Relaxed crystal structures

BaTl6 (R-3), relaxed in r2SCAN:
{"group": "R-3", "cell": {"a": 9.432, "c": 8.692}, "sites": [["Ba", "3a", 0, 0, 0], ["Tl", "18f", 0.4354, 0.1335, -0.0142]]}

BaGa6 (Cmmm), relaxed in r2SCAN:
{"group": "Cmmm", "cell": {"a": 4.715, "b": 13.606, "c": 4.68}, "sites": [["Ba", "2a", 0, 0, 0], ["Ga", "4j", 0, 0.4008, 0.5], ["Ga", "4j", 0, 0.1879, 0.5], ["Ga", "4i", 0, 0.3005, 0]]}

BaIn6 (Cmmm), relaxed in r2SCAN:
{"group": "Cmmm", "cell": {"a": 5.353, "b": 15.324, "c": 5.08}, "sites": [["Ba", "2a", 0, 0, 0], ["In", "4j", 0, 0.4058, 0.5], ["In", "4j", 0, 0.1831, 0.5], ["In", "4i", 0, 0.3023, 0]]}

BaIn6 (Cmmm), relaxed in PBEsol:
{"group": "Cmmm", "cell": {"a": 5.186, "b": 15.714, "c": 4.959}, "sites": [["Ba", "2a", 0, 0, 0], ["In", "4j", 0, 0.4091, 0.5], ["In", "4j", 0, 0.1847, 0.5], ["In", "4i", 0, 0.3043, 0]]}

BaIn6 (R-3m), relaxed in r2SCAN:
{"group": "R-3m", "cell": {"a": 7.15, "c": 13.969}, "sites": [["Ba", "3a", 0, 0, 0], ["In", "18h", 0.1459, 0.8541, 0.2321]]}

BaTl6 (R-3m), relaxed in r2SCAN:
{"group": "R-3m", "cell": {"a": 6.765, "c": 17.194}, "sites": [["Ba", "3a", 0, 0, 0], ["Tl", "18h", 0.1624, 0.8376, 0.2389]]}

SrIn6 (R-3m), relaxed in r2SCAN:
{"group": "R-3m", "cell": {"a": 7.078, "c": 13.843}, "sites": [["Sr", "3a", 0, 0, 0], ["In", "18h", 0.1451, 0.8549, 0.232]]}

BaHg3Pb3 (R3m), relaxed in r2SCAN:
{"group": "R3m", "cell": {"a": 7.122, "c": 14.973}, "sites": [["Ba", "3a", 0, 0, 0], ["Hg", "9b", 0.1452, 0.8548, 0.2362], ["Pb", "9b", 0.8503, 0.1497, 0.7677]]}
